Relaxed crystal structures

TaV5C4 (C2/m), relaxed in r2SCAN:
{"group": "C2/m", "cell": {"a": 12.825, "b": 2.959, "c": 5.93, "beta": 106.04}, "sites": [["Ta", "2a", 0, 0, 0], ["V", "2c", 0, 0, 0.5], ["V", "4i", 0.3271, 0, 0.6704], ["V", "4i", 0.3351, 0, 0.1465], ["C", "4i", 0.1743, 0, 0.0959], ["C", "4i", 0.4926, 0, 0.7297]]}

Ta5C4N (I4/m), relaxed in r2SCAN:
{"group": "I4/m", "cell": {"a": 7.053, "c": 4.44}, "sites": [["N", "2a", 0, 0, 0], ["C", "8h", 0.1999, 0.3978, 0], ["Ta", "2b", 0, 0, 0.5], ["Ta", "8h", 0.6911, 0.8928, 0]]}

Ta7C6Bi2 (P-3m1), relaxed in r2SCAN:
{"group": "P-3m1", "cell": {"a": 3.188, "c": 24.273}, "sites": [["Ta", "1a", 0, 0, 0], ["C", "2d", "1/3", "2/3", 0.0529], ["Ta", "2d", "2/3", "1/3", 0.1048], ["C", "2c", 0, 0, 0.1583], ["Ta", "2d", "1/3", "2/3", 0.212], ["C", "2d", "2/3", "1/3", 0.2645], ["Ta", "2c", 0, 0, 0.3119], ["Bi", "2d", "1/3", "2/3", 0.415]]}

Ta7Pb2C6 (P-3m1), relaxed in r2SCAN:
{"group": "P-3m1", "cell": {"a": 3.17, "c": 24.574}, "sites": [["Ta", "1a", 0, 0, 0], ["C", "2d", "1/3", "2/3", 0.0527], ["Ta", "2d", "2/3", "1/3", 0.1033], ["C", "2c", 0, 0, 0.157], ["Ta", "2d", "1/3", "2/3", 0.2102], ["C", "2d", "2/3", "1/3", 0.2627], ["Ta", "2c", 0, 0, 0.3098], ["Pb", "2d", "1/3", "2/3", 0.4166]]}

NaTa2C2F (P4/nmm), relaxed in r2SCAN:
{"group": "P4/nmm", "origin": 2, "cell": {"a": 3.15, "c": 14.026}, "sites": [["Ta", "2c", 0.25, 0.25, 0.0744], ["C", "2c", 0.25, 0.25, 0.2406], ["Na", "2c", 0.25, 0.25, 0.4184], ["F", "2c", 0.25, 0.25, 0.5849], ["Ta", "2c", 0.25, 0.25, 0.7707], ["C", "2c", 0.25, 0.25, 0.9173]]}

NaTa2Mo2C4F (P4/nmm), relaxed in r2SCAN:
{"group": "P4/nmm", "origin": 2, "cell": {"a": 3.102, "c": 23.06}, "sites": [["Ta", "2c", 0.25, 0.25, 0.0511], ["C", "2c", 0.25, 0.25, 0.1465], ["Ta", "2c", 0.25, 0.25, 0.2434], ["C", "2c", 0.25, 0.25, 0.3408], ["Na", "2c", 0.25, 0.25, 0.4499], ["F", "2c", 0.25, 0.25, 0.5518], ["Mo", "2c", 0.25, 0.25, 0.6664], ["C", "2c", 0.25, 0.25, 0.7581], ["Mo", "2c", 0.25, 0.25, 0.8571], ["C", "2c", 0.25, 0.25, 0.9526]]}

TaMoC2 (P4/mmm), relaxed in r2SCAN:
{"group": "P4/mmm", "cell": {"a": 3.117, "c": 4.426}, "sites": [["Ta", "1a", 0, 0, 0], ["C", "1c", 0.5, 0.5, 0], ["Mo", "1d", 0.5, 0.5, 0.5], ["C", "1b", 0, 0, 0.5]]}

LiTa6C6F2 (P-4m2), relaxed in r2SCAN:
{"group": "P-4m2", "cell": {"a": 3.13, "c": 17.352}, "sites": [["Li", "1a", 0, 0, 0], ["F", "2g", 0, 0.5, 0.0589], ["Ta", "2g", 0, 0.5, 0.1787], ["C", "2g", 0, 0.5, 0.305], ["Ta", "2g", 0, 0.5, 0.4332], ["C", "2g", 0, 0.5, 0.5632], ["Ta", "2g", 0, 0.5, 0.693], ["C", "2g", 0, 0.5, 0.8227]]}

NaTa6C6F2 (P-4m2), relaxed in r2SCAN:
{"group": "P-4m2", "cell": {"a": 3.136, "c": 18.162}, "sites": [["Na", "1a", 0, 0, 0], ["F", "2g", 0, 0.5, 0.0789], ["Ta", "2g", 0, 0.5, 0.1933], ["C", "2g", 0, 0.5, 0.3138], ["Ta", "2g", 0, 0.5, 0.4363], ["C", "2g", 0, 0.5, 0.5604], ["Ta", "2g", 0, 0.5, 0.6842], ["C", "2g", 0, 0.5, 0.808]]}

LiTa6C6F2 (P-4m2), relaxed in PBEsol:
{"group": "P-4m2", "cell": {"a": 3.117, "c": 17.304}, "sites": [["Li", "1a", 0, 0, 0], ["F", "2g", 0, 0.5, 0.0599], ["Ta", "2g", 0, 0.5, 0.1798], ["C", "2g", 0, 0.5, 0.3058], ["Ta", "2g", 0, 0.5, 0.4337], ["C", "2g", 0, 0.5, 0.5631], ["Ta", "2g", 0, 0.5, 0.6924], ["C", "2g", 0, 0.5, 0.8222]]}

Ta6AlC6O2 (P-4m2), relaxed in r2SCAN:
{"group": "P-4m2", "cell": {"a": 3.127, "c": 17.162}, "sites": [["Al", "1a", 0, 0, 0], ["O", "2g", 0, 0.5, 0.0507], ["Ta", "2g", 0, 0.5, 0.1743], ["C", "2g", 0, 0.5, 0.3028], ["Ta", "2g", 0, 0.5, 0.4323], ["C", "2g", 0, 0.5, 0.5639], ["Ta", "2g", 0, 0.5, 0.6956], ["C", "2g", 0, 0.5, 0.8267]]}

LiTa6C6F2 (Pmma), relaxed in r2SCAN:
{"group": "Pmma", "cell": {"a": 4.426, "b": 4.419, "c": 17.471}, "sites": [["F", "2e", 0.25, 0, 0.0608], ["Ta", "2e", 0.25, 0, 0.1811], ["C", "2e", 0.25, 0, 0.3063], ["Ta", "2e", 0.25, 0, 0.433], ["C", "2e", 0.25, 0, 0.5628], ["Ta", "2e", 0.25, 0, 0.6921], ["C", "2e", 0.25, 0, 0.8218], ["Li", "2e", 0.25, 0, 0.9542], ["F", "2f", 0.25, 0.5, 0.9354], ["Ta", "2f", 0.25, 0.5, 0.8208], ["C", "2f", 0.25, 0.5, 0.6937], ["Ta", "2f", 0.25, 0.5, 0.5665], ["C", "2f", 0.25, 0.5, 0.4371], ["Ta", "2f", 0.25, 0.5, 0.3083], ["C", "2f", 0.25, 0.5, 0.1805]]}

LiTa6C6F2 (P-4m2), relaxed in r2SCAN:
{"group": "P-4m2", "cell": {"a": 3.13, "c": 34.719}, "sites": [["Li", "2e", 0, 0, 0.1857], ["Ta", "2g", 0, 0.5, 0.0309], ["C", "2g", 0, 0.5, 0.0962], ["F", "2g", 0, 0.5, 0.2145], ["Ta", "2g", 0, 0.5, 0.2747], ["C", "2g", 0, 0.5, 0.3381], ["Ta", "2g", 0, 0.5, 0.4023], ["C", "2g", 0, 0.5, 0.4672], ["Ta", "2g", 0, 0.5, 0.5318], ["C", "2g", 0, 0.5, 0.5966], ["Ta", "2g", 0, 0.5, 0.6615], ["C", "2g", 0, 0.5, 0.7261], ["F", "2g", 0, 0.5, 0.8444], ["Ta", "2g", 0, 0.5, 0.904], ["C", "2g", 0, 0.5, 0.9664]]}
